Relaxed surfaces of MgPdIn (F-43m)

Miller indices refer to the conventional cell with roughly a = 6.3 Å. A slab's termination, or an adsorbate's site, needn't be the most stable one. Unless it was free, the lattice is the bulk crystal's, which may come from another functional.

A (111) slab (4 In, 4 Mg and 4 Pd atoms), relaxed in r2SCAN+rVV10 with the first 6 atoms held:
12
Lattice="4.4527 0 0 -2.2264 3.8562 0 0 0 27.0647" pbc="T T F"
In 2.226 1.285 10.806
Pd 0 0 11.715
Mg 0 2.571 12.623
In 0 0 14.441
Pd 0 2.571 15.35
Mg 2.226 1.285 16.259
In 0 2.571 7.324
Pd 2.226 1.285 8.085
Mg 0 0 9.026
In 0 2.571 18.068
Pd 2.226 1.285 18.939
Mg 0 0 19.654

A (110) slab (7 In, 7 Mg and 7 Pd atoms), relaxed in r2SCAN+rVV10:
21
Lattice="4.4527 0 0 0 6.2971 0 0 0 27.6981" pbc="T T F"
Mg 0 0.058 7.249
In 0 3.109 7.188
Pd 2.226 1.607 7.261
Pd 0 4.723 9.34
In 2.226 0.004 9.419
Mg 2.226 3.149 9.448
In 0 3.15 11.607
Mg 0 6.28 11.614
Pd 2.226 1.565 11.658
Mg 2.226 3.145 13.849
Pd 0 4.704 13.849
In 2.226 6.262 13.849
Pd 2.226 1.565 16.04
In 0 3.15 16.091
Mg 0 6.28 16.085
In 2.226 0.004 18.279
Mg 2.226 3.149 18.25
Pd 0 4.723 18.358
Mg 0 0.058 20.449
Pd 2.226 1.607 20.437
In 0 3.109 20.511

A (331) slab (10 In, 10 Mg and 10 Pd atoms), relaxed in r2SCAN+rVV10 with the first 12 atoms held:
30
Lattice="4.4527 0 0 2.2264 9.7045 0 0 0 28.0642" pbc="T T F"
In 4.453 4.086 11.504
Pd 2.226 2.554 11.865
Mg 4.453 1.022 12.226
In 2.226 7.661 12.949
Pd 4.453 6.129 13.31
Mg 2.226 4.597 13.671
In 2.226 1.532 14.393
Pd 0 0 14.754
Mg 4.453 8.172 15.116
In 4.453 5.108 15.838
Pd 2.226 3.575 16.199
Mg 4.453 2.043 16.56
In 4.449 2.984 7.321
Pd 2.224 1.539 7.611
Mg 2.225 9.695 7.959
In 2.223 6.565 8.689
Pd 4.45 5.089 8.981
Mg 2.223 3.57 9.379
In 2.225 0.5 10.087
Pd 2.225 8.659 10.39
Mg 4.451 7.158 10.814
In 2.227 8.69 17.273
Pd 4.455 7.177 17.649
Mg 2.228 5.632 17.942
In 2.228 2.577 18.734
Pd 4.455 1.07 19.036
Mg 4.456 9.28 19.328
In 4.456 6.219 20.155
Pd 2.231 4.705 20.427
Mg 4.456 3.222 20.616

A (210) slab (20 In, 20 Mg and 20 Pd atoms), relaxed in r2SCAN+rVV10:
60
Lattice="6.2971 0 0 0 14.0807 0 0 0 28.4207" pbc="T T F"
Pd 4.618 2.294 8.021
Pd 1.437 9.371 8.09
In 4.476 4.913 8.302
In 3.247 0.097 8.536
Mg 6.166 0.29 8.601
In 0.063 7.141 8.596
Mg 3.003 7.368 8.667
Mg 1.466 11.931 8.793
Pd 1.718 5.029 9.201
Pd 4.845 12.054 9.242
In 0.084 2.954 9.966
In 3.237 9.958 10.021
Mg 3.105 2.811 10.069
Mg 6.223 9.833 10.137
Pd 1.57 0.694 10.591
Pd 4.713 7.749 10.685
In 3.17 5.645 11.405
Mg 0.069 5.661 11.376
Mg 3.227 12.712 11.407
In 6.293 12.709 11.425
Pd 4.754 3.551 12.08
Pd 1.597 10.622 12.107
Mg 0.025 1.423 12.765
In 3.164 1.401 12.767
In 0.037 8.447 12.816
Mg 3.16 8.484 12.805
Pd 1.602 6.337 13.506
Pd 4.748 13.407 13.535
In 0.035 4.213 14.198
Mg 3.169 4.211 14.203
Mg 0.02 11.277 14.218
In 3.183 11.276 14.223
Pd 1.6 2.081 14.885
Pd 4.751 9.152 14.914
Mg 0.011 7.005 15.615
In 3.186 7.041 15.605
In 0.015 0.007 15.654
Mg 3.174 14.066 15.656
Pd 4.746 4.867 16.314
Pd 1.605 11.938 16.341
Mg 0.079 2.777 17.014
In 3.145 2.78 16.996
In 0.021 9.844 17.016
Mg 3.218 9.827 17.045
Pd 1.564 7.74 17.735
Pd 4.719 0.714 17.83
Mg 3.075 5.656 18.284
In 0.089 5.531 18.4
Mg 6.254 12.678 18.351
In 3.233 12.535 18.455
Pd 1.696 3.435 19.178
Pd 4.866 10.46 19.219
Mg 4.615 3.557 19.627
Mg 3.017 1.118 19.82
Mg 6.152 8.121 19.754
In 3.211 8.348 19.825
In 0.099 1.311 19.885
In 1.328 10.576 20.119
Pd 4.586 6.118 20.33
Pd 1.47 13.195 20.4
